Relaxed structures from a DFT study of Ti on Si's site at the Frank partial of interstitial type in Si (Fd-3m)

They can include metastable forms and reference structures, such as a clean host or a free molecule. Learned potentials proposed many of the starting structures, and made any amorphous part.

The defect in the dipole's cell (Si623Ti), relaxed in r2SCAN:
624
Lattice="20.0514 -20.3168 -0.0005 20.2121 20.3168 -0.0013 0 0 15.3992" pbc="T T T"
Si 25.353 -12.397 0.016
Si 25.368 -10.056 0.05
Si 18.648 -9.76 0.019
Si 14.116 -9.164 0.007
Si 20.897 -9.009 0.036
Si 14.136 -6.772 0.043
Si 27.816 2.919 0.039
Si 25.553 6.804 0.028
Si 18.797 9.019 0.033
Si 21.044 9.772 0.012
Si 14.337 12.394 0.02
Si 27.652 -9.532 0.091
Si 27.652 -7.153 0.1
Si 20.925 -6.657 0.071
Si 29.929 -6.631 0.085
Si 23.205 -5.967 0.087
Si 16.371 -5.899 0.064
Si 29.95 -4.266 0.12
Si 23.254 -3.589 0.121
Si 16.387 -3.519 0.112
Si 25.54 -2.872 0.141
Si 11.801 -2.812 0.119
Si 18.666 -2.738 0.118
Si 21.033 2.752 0.111
Si 23.308 3.538 0.098
Si 16.451 3.601 0.129
Si 23.323 5.918 0.053
Si 16.493 5.977 0.091
Si 9.775 6.558 0.124
Si 18.772 6.668 0.069
Si 12.041 7.135 0.11
Si 12.039 9.514 0.09
Si 14.322 10.05 0.053
Si 18.712 -0.365 0.178
Si 25.436 -0.442 0.195
Si 20.987 0.379 0.171
Si 14.164 2.891 0.16
Si 9.755 4.162 0.173
Si 14.176 0.47 0.273
Si 27.589 0.486 0.343
Si 11.915 -0.296 0.425
Si 8.297 -1.338 1.475
Si 6.009 -1.135 1.603
Si 31.305 1.321 1.623
Si 33.697 -1.14 1.726
Si 5.949 1.126 1.66
Si 33.602 1.117 1.681
Si 3.838 1.956 1.748
Si 22.081 18.35 1.741
Si 19.74 -19.148 1.764
Si 6.385 -4.764 1.843
Si 8.504 -3.633 1.842
Si 35.822 -1.947 1.776
Si 37.806 1.979 1.754
Si 22.128 16.009 1.839
Si 19.933 19.158 1.765
Si 24.114 -16.062 1.874
Si 17.556 -15.996 1.851
Si 19.751 -15.203 1.864
Si 26.439 -13.253 1.941
Si 13.069 -13.213 1.877
Si 19.752 -12.871 1.902
Si 15.256 -12.236 1.896
Si 21.987 -12.142 1.92
Si 15.271 -9.876 1.929
Si 10.808 -9.57 1.895
Si 17.501 -9.019 1.947
Si 10.856 -7.191 1.89
Si 33.332 -4.744 1.912
Si 35.622 -4.252 1.878
Ti 29.287 -0.585 1.917
Si 31.147 3.65 1.855
Si 6.358 4.739 1.899
Si 33.286 4.772 1.851
Si 28.833 7.224 1.892
Si 22.192 9.034 1.94
Si 28.885 9.601 1.892
Si 24.419 9.896 1.921
Si 17.705 12.152 1.919
Si 24.429 12.252 1.886
Si 19.938 12.884 1.897
Si 13.251 13.246 1.948
Si 26.613 13.227 1.867
Si 19.935 15.215 1.859
Si 28.739 -10.445 2.02
Si 22.013 -9.806 1.957
Si 24.29 -9.178 1.976
Si 31.002 -7.513 2.026
Si 24.32 -6.812 2.005
Si 17.523 -6.656 1.985
Si 26.601 -6.186 2.022
Si 12.979 -6.03 1.971
Si 19.786 -5.88 1.999
Si 26.686 -3.773 2.041
Si 12.97 -3.594 2.034
Si 19.823 -3.515 2.037
Si 29.013 -3.212 2.041
Si 22.113 -2.782 2.05
Si 15.232 -2.737 2.045
Si 24.467 2.754 2.026
Si 19.883 3.529 2.035
Si 26.718 3.637 2.014
Si 19.914 5.893 1.996
Si 26.708 6.068 1.959
Si 13.107 6.202 2.039
Si 22.175 6.673 1.977
Si 15.387 6.823 2.013
Si 8.692 7.493 2.034
Si 15.409 9.186 1.98
Si 17.683 9.816 1.956
Si 10.957 10.429 2.02
Si 22.133 -0.404 2.105
Si 17.574 0.421 2.113
Si 24.402 0.355 2.147
Si 17.596 2.797 2.057
Si 10.789 3.155 2.133
Si 13.069 3.796 2.076
Si 15.307 -0.342 2.171
Si 10.875 0.717 2.426
Si 8.822 -0.067 3.338
Si 5.03 -1.925 3.55
Si 7.147 1.596 3.581
Si 34.644 1.938 3.589
Si 20.751 -18.342 3.694
Si 32.502 -1.584 3.653
Si 2.875 -1.157 3.656
Si 36.836 -1.144 3.691
Si 30.844 0.162 3.661
Si 2.838 1.155 3.673
Si 36.801 1.17 3.666
Si 18.923 18.354 3.695
Si 20.827 -16 3.784
Si 23.044 -15.262 3.802
Si 16.458 -15.228 3.779
Si 16.428 -12.905 3.816
Si 23.076 -12.949 3.842
Si 18.642 -12.097 3.83
Si 11.956 -10.227 3.822
Si 9.708 -6.538 3.805
Si 5.18 -4.214 3.759
Si 9.727 -4.148 3.79
Si 32.246 -3.884 3.836
Si 7.441 3.881 3.82
Si 29.955 4.191 3.807
Si 34.498 4.23 3.768
Si 29.985 6.576 3.81
Si 32.122 7.726 3.806
Si 25.576 9.19 3.849
Si 27.738 10.256 3.818
Si 21.049 12.113 3.825
Si 27.784 12.619 3.797
Si 23.261 12.924 3.808
Si 16.614 12.954 3.841
Si 23.224 15.245 3.769
Si 16.644 15.268 3.804
Si 18.858 16.011 3.781
Si 25.355 -12.392 3.866
Si 25.373 -10.049 3.899
Si 18.653 -9.755 3.868
Si 27.656 -9.519 3.939
Si 14.118 -9.162 3.857
Si 20.903 -9.003 3.884
Si 27.657 -7.136 3.947
Si 14.137 -6.77 3.892
Si 20.936 -6.65 3.919
Si 23.218 -5.957 3.932
Si 16.373 -5.898 3.913
Si 27.914 2.847 3.933
Si 23.318 3.534 3.948
Si 23.326 5.915 3.904
Si 16.494 5.977 3.941
Si 18.772 6.668 3.919
Si 25.557 6.8 3.884
Si 18.797 9.019 3.883
Si 12.038 9.515 3.944
Si 21.044 9.772 3.863
Si 14.321 10.049 3.904
Si 14.336 12.392 3.872
Si 29.926 -6.579 3.972
Si 29.941 -4.193 3.993
Si 23.286 -3.578 3.959
Si 16.389 -3.518 3.961
Si 25.584 -2.862 3.968
Si 11.801 -2.812 3.969
Si 18.669 -2.737 3.966
Si 18.719 -0.365 4.029
Si 25.681 -0.436 4.027
Si 28.043 0.334 4.028
Si 20.996 0.378 4.022
Si 21.04 2.751 3.961
Si 14.164 2.891 4.01
Si 16.451 3.601 3.979
Si 9.754 4.162 4.023
Si 9.774 6.559 3.975
Si 12.04 7.136 3.961
Si 14.176 0.47 4.123
Si 11.914 -0.296 4.275
Si 8.294 -1.337 5.325
Si 6.006 -1.135 5.453
Si 5.945 1.126 5.511
Si 33.771 1.148 5.539
Si 31.518 1.441 5.502
Si 19.738 -19.145 5.616
Si 35.847 -1.954 5.617
Si 33.74 -1.115 5.565
Si 3.834 1.956 5.599
Si 37.802 1.981 5.607
Si 22.081 18.353 5.591
Si 19.933 19.16 5.616
Si 24.113 -16.061 5.724
Si 17.554 -15.993 5.7
Si 19.75 -15.202 5.713
Si 13.088 -13.189 5.729
Si 15.27 -12.221 5.746
Si 10.809 -9.571 5.746
Si 10.857 -7.192 5.74
Si 6.385 -4.764 5.693
Si 35.629 -4.254 5.729
Si 8.503 -3.633 5.691
Si 31.195 3.72 5.719
Si 6.357 4.74 5.748
Si 33.321 4.807 5.71
Si 28.835 7.222 5.745
Si 28.885 9.6 5.743
Si 24.429 12.252 5.736
Si 19.937 12.884 5.746
Si 26.612 13.228 5.718
Si 19.935 15.215 5.709
Si 22.127 16.012 5.688
Si 26.439 -13.251 5.791
Si 19.753 -12.87 5.752
Si 21.988 -12.141 5.769
Si 15.278 -9.866 5.779
Si 22.014 -9.805 5.806
Si 24.289 -9.176 5.826
Si 17.507 -9.012 5.796
Si 17.528 -6.65 5.833
Si 12.98 -6.031 5.821
Si 19.792 -5.875 5.846
Si 33.335 -4.737 5.758
Si 19.915 5.893 5.846
Si 26.719 6.054 5.808
Si 22.177 6.671 5.825
Si 22.193 9.033 5.79
Si 15.408 9.186 5.83
Si 17.683 9.817 5.805
Si 24.42 9.895 5.771
Si 17.704 12.153 5.769
Si 13.252 13.253 5.795
Si 28.739 -10.44 5.869
Si 31.003 -7.507 5.881
Si 24.317 -6.811 5.855
Si 26.598 -6.191 5.875
Si 26.646 -3.779 5.899
Si 12.97 -3.594 5.883
Si 19.834 -3.511 5.881
Si 28.924 -3.135 5.945
Si 22.129 -2.781 5.886
Si 15.232 -2.737 5.893
Si 22.186 -0.405 5.927
Si 24.481 0.346 5.939
Si 24.487 2.746 5.869
Si 17.597 2.796 5.905
Si 19.886 3.529 5.882
Si 26.74 3.616 5.854
Si 13.068 3.796 5.925
Si 13.106 6.202 5.889
Si 15.386 6.823 5.863
Si 8.691 7.497 5.884
Si 10.957 10.434 5.873
Si 15.308 -0.343 6.019
Si 17.576 0.42 5.96
Si 10.788 3.155 5.982
Si 28.845 -0.676 6.191
Si 10.873 0.717 6.275
Si 8.82 -0.066 7.187
Si 30.857 0.075 7.253
Si 5.027 -1.923 7.401
Si 7.145 1.597 7.431
Si 20.744 -18.343 7.55
Si 32.537 -1.583 7.48
Si 2.871 -1.156 7.509
Si 36.841 -1.145 7.543
Si 2.833 1.156 7.525
Si 36.838 1.169 7.545
Si 34.697 1.95 7.483
Si 18.927 18.352 7.548
Si 20.824 -16 7.635
Si 16.469 -15.222 7.634
Si 5.18 -4.212 7.608
Si 9.727 -4.148 7.639
Si 34.514 4.24 7.629
Si 27.784 12.618 7.647
Si 23.224 15.248 7.617
Si 18.861 16.01 7.632
Si 23.042 -15.262 7.652
Si 16.433 -12.901 7.669
Si 23.076 -12.948 7.692
Si 25.356 -12.391 7.716
Si 18.646 -12.095 7.681
Si 11.956 -10.227 7.673
Si 25.373 -10.047 7.749
Si 18.653 -9.754 7.718
Si 14.118 -9.162 7.707
Si 20.901 -9.006 7.734
Si 14.138 -6.77 7.742
Si 9.708 -6.538 7.655
Si 32.251 -3.875 7.677
Si 7.44 3.881 7.67
Si 29.958 4.186 7.661
Si 29.983 6.573 7.664
Si 25.561 6.793 7.729
Si 32.122 7.726 7.656
Si 18.796 9.02 7.731
Si 25.578 9.186 7.697
Si 21.043 9.774 7.71
Si 27.738 10.254 7.669
Si 21.049 12.114 7.674
Si 14.337 12.395 7.72
Si 23.259 12.928 7.655
Si 16.615 12.955 7.693
Si 16.646 15.269 7.657
Si 27.658 -9.518 7.79
Si 27.656 -7.134 7.799
Si 20.93 -6.654 7.769
Si 29.921 -6.556 7.812
Si 23.209 -5.965 7.783
Si 16.374 -5.897 7.762
Si 29.937 -4.156 7.846
Si 23.258 -3.589 7.816
Si 16.392 -3.517 7.809
Si 25.546 -2.88 7.834
Si 11.8 -2.813 7.818
Si 18.674 -2.737 7.81
Si 21.02 0.376 7.85
Si 21.045 2.749 7.806
Si 27.897 2.831 7.796
Si 23.323 3.528 7.788
Si 16.449 3.601 7.826
Si 23.33 5.911 7.75
Si 16.493 5.976 7.789
Si 9.774 6.56 7.824
Si 18.771 6.669 7.766
Si 12.04 7.136 7.811
Si 12.038 9.517 7.794
Si 14.321 10.052 7.753
Si 25.543 -0.457 7.933
Si 18.733 -0.366 7.867
Si 14.163 2.889 7.857
Si 9.754 4.163 7.872
Si 14.173 0.469 7.969
Si 11.912 -0.297 8.123
Si 27.804 0.306 8.074
Si 8.294 -1.337 9.174
Si 31.376 1.348 9.243
Si 6.006 -1.135 9.303
Si 33.734 -1.114 9.407
Si 5.944 1.126 9.362
Si 33.664 1.147 9.354
Si 22.079 18.351 9.445
Si 19.745 -19.147 9.482
Si 6.385 -4.762 9.542
Si 8.503 -3.632 9.541
Si 35.842 -1.948 9.469
Si 3.833 1.956 9.451
Si 37.813 1.98 9.484
Si 22.13 16.01 9.539
Si 19.931 19.159 9.472
Si 24.112 -16.061 9.574
Si 17.558 -15.994 9.555
Si 19.752 -15.202 9.566
Si 26.439 -13.251 9.64
Si 13.08 -13.205 9.579
Si 19.753 -12.871 9.603
Si 15.263 -12.229 9.596
Si 21.987 -12.143 9.62
Si 15.274 -9.872 9.629
Si 10.809 -9.571 9.596
Si 17.503 -9.017 9.646
Si 10.857 -7.192 9.59
Si 33.33 -4.736 9.603
Si 35.624 -4.25 9.577
Si 31.185 3.654 9.556
Si 6.357 4.74 9.598
Si 33.304 4.785 9.56
Si 28.835 7.22 9.597
Si 22.191 9.035 9.636
Si 28.885 9.598 9.595
Si 24.415 9.903 9.612
Si 17.706 12.151 9.618
Si 24.427 12.257 9.582
Si 19.939 12.884 9.597
Si 26.612 13.229 9.566
Si 13.251 13.254 9.643
Si 19.938 15.215 9.559
Si 28.739 -10.441 9.718
Si 22.011 -9.808 9.657
Si 24.286 -9.181 9.676
Si 30.999 -7.494 9.723
Si 24.31 -6.817 9.707
Si 17.523 -6.655 9.684
Si 26.59 -6.2 9.728
Si 12.98 -6.031 9.67
Si 19.785 -5.88 9.697
Si 12.971 -3.595 9.732
Si 19.82 -3.516 9.734
Si 22.109 -2.786 9.744
Si 15.233 -2.738 9.741
Si 24.468 2.752 9.726
Si 19.881 3.529 9.724
Si 26.726 3.613 9.71
Si 19.912 5.893 9.691
Si 26.715 6.054 9.659
Si 13.108 6.198 9.736
Si 22.173 6.672 9.668
Si 15.387 6.821 9.711
Si 8.692 7.496 9.733
Si 15.41 9.184 9.678
Si 17.684 9.816 9.655
Si 10.954 10.441 9.718
Si 26.627 -3.791 9.756
Si 28.906 -3.153 9.811
Si 22.136 -0.409 9.795
Si 17.575 0.419 9.797
Si 24.405 0.355 9.831
Si 17.594 2.796 9.75
Si 10.789 3.154 9.831
Si 13.069 3.793 9.773
Si 15.308 -0.343 9.862
Si 28.815 -0.712 10.103
Si 10.875 0.717 10.124
Si 8.824 -0.067 11.036
Si 30.838 0.063 11.102
Si 5.029 -1.924 11.252
Si 32.524 -1.592 11.32
Si 7.149 1.596 11.278
Si 34.611 1.929 11.315
Si 20.751 -18.344 11.41
Si 2.874 -1.158 11.36
Si 36.827 -1.145 11.398
Si 2.838 1.155 11.381
Si 36.776 1.168 11.388
Si 18.916 18.354 11.403
Si 20.827 -16.001 11.487
Si 23.044 -15.263 11.503
Si 16.457 -15.232 11.485
Si 16.425 -12.909 11.518
Si 23.075 -12.949 11.542
Si 18.639 -12.101 11.532
Si 11.955 -10.231 11.523
Si 9.708 -6.537 11.504
Si 5.181 -4.213 11.459
Si 9.728 -4.147 11.488
Si 32.245 -3.883 11.526
Si 7.441 3.881 11.519
Si 29.959 4.165 11.499
Si 34.499 4.225 11.479
Si 29.987 6.559 11.511
Si 32.12 7.721 11.505
Si 25.57 9.202 11.538
Si 27.736 10.259 11.517
Si 21.05 12.112 11.524
Si 27.784 12.622 11.496
Si 23.261 12.925 11.506
Si 16.616 12.954 11.54
Si 23.225 15.245 11.469
Si 16.647 15.268 11.501
Si 18.86 16.011 11.48
Si 25.355 -12.393 11.566
Si 25.371 -10.05 11.6
Si 18.648 -9.759 11.568
Si 27.656 -9.523 11.64
Si 14.116 -9.164 11.557
Si 20.897 -9.01 11.585
Si 14.136 -6.772 11.592
Si 20.923 -6.659 11.62
Si 23.202 -5.971 11.635
Si 16.371 -5.9 11.613
Si 23.298 3.541 11.635
Si 23.318 5.921 11.597
Si 16.494 5.976 11.639
Si 18.772 6.667 11.616
Si 25.545 6.817 11.564
Si 18.797 9.018 11.582
Si 12.04 9.508 11.633
Si 21.044 9.772 11.56
Si 14.323 10.048 11.6
Si 14.339 12.391 11.565
Si 27.653 -7.14 11.651
Si 29.917 -6.563 11.663
Si 29.93 -4.161 11.709
Si 23.245 -3.594 11.669
Si 16.385 -3.52 11.66
Si 25.532 -2.887 11.69
Si 11.802 -2.812 11.668
Si 18.664 -2.739 11.664
Si 18.702 -0.367 11.718
Si 20.969 0.379 11.701
Si 21.025 2.752 11.654
Si 27.884 2.836 11.652
Si 14.165 2.89 11.707
Si 16.452 3.6 11.676
Si 9.754 4.162 11.721
Si 9.775 6.558 11.673
Si 12.041 7.131 11.655
Si 25.514 -0.463 11.795
Si 14.179 0.469 11.819
Si 11.917 -0.296 11.972
Si 27.775 0.306 11.957
Si 8.297 -1.337 13.024
Si 31.318 1.325 13.123
Si 6.01 -1.135 13.153
Si 5.953 1.126 13.211
Si 33.617 1.138 13.223
Si 19.722 -19.147 13.326
Si 35.821 -1.95 13.324
Si 33.704 -1.123 13.261
Si 3.844 1.956 13.3
Si 37.779 1.975 13.323
Si 22.078 18.351 13.294
Si 19.928 19.159 13.321
Si 24.114 -16.062 13.424
Si 17.552 -15.999 13.404
Si 19.748 -15.206 13.415
Si 13.073 -13.212 13.429
Si 15.258 -12.235 13.447
Si 10.808 -9.57 13.444
Si 10.857 -7.191 13.439
Si 6.385 -4.763 13.393
Si 33.339 -4.749 13.444
Si 35.628 -4.254 13.423
Si 8.505 -3.632 13.391
Si 31.169 3.642 13.412
Si 6.359 4.738 13.448
Si 33.294 4.775 13.41
Si 28.833 7.223 13.437
Si 28.885 9.6 13.44
Si 24.428 12.253 13.435
Si 19.938 12.884 13.447
Si 26.612 13.229 13.417
Si 19.935 15.215 13.409
Si 22.128 16.01 13.389
Si 26.439 -13.254 13.49
Si 19.749 -12.874 13.453
Si 21.984 -12.146 13.47
Si 15.271 -9.876 13.479
Si 22.008 -9.811 13.507
Si 24.283 -9.185 13.527
Si 17.5 -9.02 13.497
Si 17.52 -6.658 13.534
Si 12.979 -6.031 13.521
Si 19.782 -5.883 13.548
Si 26.681 3.676 13.518
Si 19.912 5.893 13.544
Si 26.696 6.092 13.487
Si 22.173 6.673 13.524
Si 22.191 9.035 13.488
Si 15.409 9.186 13.528
Si 17.684 9.816 13.505
Si 24.418 9.897 13.467
Si 17.705 12.152 13.468
Si 13.255 13.243 13.488
Si 28.738 -10.447 13.568
Si 31.009 -7.532 13.554
Si 24.305 -6.822 13.558
Si 26.586 -6.209 13.579
Si 26.616 -3.8 13.609
Si 12.97 -3.594 13.583
Si 19.815 -3.519 13.586
Si 22.102 -2.787 13.597
Si 15.231 -2.737 13.593
Si 22.091 -0.41 13.631
Si 17.594 2.797 13.605
Si 24.442 2.763 13.564
Si 19.88 3.53 13.582
Si 13.07 3.795 13.624
Si 13.107 6.201 13.587
Si 15.387 6.822 13.562
Si 8.691 7.492 13.583
Si 10.959 10.416 13.557
Si 28.894 -3.175 13.679
Si 15.306 -0.342 13.718
Si 17.572 0.421 13.659
Si 24.336 0.363 13.656
Si 10.79 3.154 13.681
Si 28.737 -0.724 14.017
Si 10.878 0.717 13.974
Si 8.826 -0.068 14.887
Si 30.806 -0.008 14.999
Si 5.031 -1.925 15.1
Si 7.153 1.596 15.13
Si 20.752 -18.344 15.244
Si 32.523 -1.635 15.193
Si 2.876 -1.158 15.207
Si 36.821 -1.146 15.247
Si 2.839 1.155 15.222
Si 36.763 1.167 15.239
Si 34.592 1.923 15.174
Si 18.912 18.354 15.25
Si 20.826 -16.002 15.334
Si 16.456 -15.234 15.333
Si 5.181 -4.213 15.308
Si 9.728 -4.148 15.339
Si 29.934 4.176 15.34
Si 34.497 4.221 15.326
Si 27.784 12.619 15.346
Si 23.224 15.245 15.319
Si 18.857 16.011 15.331
Si 23.043 -15.264 15.351
Si 23.074 -12.952 15.391
Si 16.424 -12.911 15.367
Si 18.638 -12.101 15.381
Si 11.954 -10.229 15.371
Si 9.707 -6.537 15.354
Si 32.25 -3.926 15.37
Si 7.442 3.881 15.37
Si 29.979 6.567 15.358
Si 32.115 7.723 15.353
Si 25.574 9.192 15.396
Si 27.738 10.256 15.366
Si 21.049 12.113 15.375
Si 23.261 12.924 15.357
Si 16.614 12.955 15.391
Si 16.643 15.269 15.354
